Relaxed structures: Fm-3m Co2FeSi(110) on Pm-3m ZrRh3(110)

1 cell of Co2FeSi(110) on 1 of ZrRh3(110), with [1-10] along [001]; the film is strained by −0.7% and −0.7% in the plane and +0.8% along its normal. The learned potential PET-MAD placed the film on the substrate, for up to three pairs of terminations. DFT then relaxed up to 6 Å on each side of the interface, with the rest of the substrate held and the rest of the film rigid, and the same atoms of each slab alone.

The interface (12 Co, 6 Fe, 15 Rh, 6 Si and 5 Zr atoms), relaxed in r2SCAN+rVV10:
44
Lattice="3.9219 0 0 0 5.5464 0 0 0 38.4" pbc="T T F"
Rh 0.001 5.54 7.132
Zr 0.002 2.772 7.203
Rh 1.962 1.383 8.377
Rh 1.961 4.156 8.377
Zr 3.921 0.001 9.813
Rh 0 2.772 9.788
Rh 1.961 1.387 11.187
Rh 1.961 4.156 11.187
Rh 0 0 12.566
Zr 0 2.773 12.566
Rh 1.961 1.387 13.952
Rh 1.961 4.16 13.952
Zr 0 0 15.35
Rh 0 2.773 15.347
Rh 1.961 1.412 16.696
Rh 1.961 4.134 16.696
Rh 0 0 18.108
Zr 0 2.773 18.177
Rh 1.961 1.31 19.372
Rh 1.961 4.236 19.372
Co 0 1.395 21.311
Fe 1.961 2.773 21.303
Co 0 4.151 21.311
Si 1.961 0 21.37
Fe 0 0 23.219
Si 0 2.773 23.223
Co 1.961 1.391 23.306
Co 1.961 4.155 23.306
Si 1.961 0 25.247
Co 0 1.387 25.249
Co 0 4.159 25.249
Fe 1.961 2.773 25.253
Fe 0 0 27.221
Co 1.961 1.387 27.221
Si 0 2.773 27.221
Co 1.961 4.16 27.221
Si 1.961 0 29.213
Co 0 1.387 29.213
Fe 1.961 2.773 29.213
Co 0 4.16 29.213
Fe 0 0 31.204
Co 1.961 1.387 31.204
Si 0 2.773 31.204
Co 1.961 4.16 31.204

The strained slab of Fm-3m Co2FeSi(110) alone (12 Co, 6 Fe and 6 Si atoms), relaxed in r2SCAN+rVV10:
24
Lattice="3.9219 0 0 0 5.5464 0 0 0 23.04" pbc="T T F"
Fe 1.957 2.772 6.544
Si 1.957 5.545 6.539
Co 3.918 1.34 6.66
Co 3.918 4.204 6.66
Si 3.918 2.772 8.51
Co 1.957 1.395 8.578
Co 1.957 4.149 8.578
Fe 3.918 5.545 8.568
Fe 1.957 2.772 10.533
Si 1.957 5.545 10.535
Co 3.918 1.391 10.552
Co 3.918 4.153 10.553
Co 1.957 1.386 12.516
Si 3.918 2.772 12.516
Co 1.957 4.159 12.516
Fe 3.918 5.545 12.516
Co 3.918 1.386 14.507
Fe 1.957 2.772 14.507
Co 3.918 4.159 14.507
Si 1.957 5.545 14.507
Co 1.957 1.386 16.498
Si 3.918 2.772 16.498
Co 1.957 4.159 16.498
Fe 3.918 5.545 16.498

The interface (12 Co, 6 Fe, 15 Rh, 6 Si and 5 Zr atoms), relaxed in r2SCAN+rVV10:
44
Lattice="3.9219 0 0 0 5.5464 0 0 0 38.4" pbc="T T F"
Rh 1.961 1.417 7.003
Rh 1.963 4.128 7.002
Zr 3.922 0.002 8.223
Rh 0.001 2.775 8.26
Rh 1.962 1.377 9.637
Rh 1.961 4.171 9.638
Rh 0 0.001 11.018
Zr 3.921 2.776 11.014
Rh 1.961 1.387 12.391
Rh 1.961 4.16 12.391
Zr 0 0 13.777
Rh 0 2.773 13.777
Rh 1.961 1.396 15.163
Rh 1.961 4.163 15.162
Rh 0 0.01 16.506
Zr 0 2.777 16.51
Rh 1.961 1.439 17.993
Rh 1.961 4.136 17.956
Zr 0 5.546 19.095
Rh 3.921 2.797 19.414
Co 1.958 2.686 21.377
Fe 3.918 1.292 21.458
Si 3.918 4.066 21.477
Co 1.957 5.473 21.46
Si 1.957 1.31 23.336
Fe 1.957 4.059 23.339
Co 3.918 2.687 23.419
Co 3.918 5.461 23.433
Fe 3.918 1.3 25.368
Co 1.957 2.685 25.369
Si 3.918 4.073 25.371
Co 1.957 5.46 25.365
Si 1.957 1.302 27.339
Co 3.918 2.688 27.339
Fe 1.957 4.075 27.339
Co 3.918 5.462 27.339
Fe 3.918 1.302 29.33
Co 1.957 2.688 29.33
Si 3.918 4.075 29.33
Co 1.957 5.462 29.33
Si 1.957 1.302 31.321
Co 3.918 2.688 31.321
Fe 1.957 4.075 31.321
Co 3.918 5.462 31.321
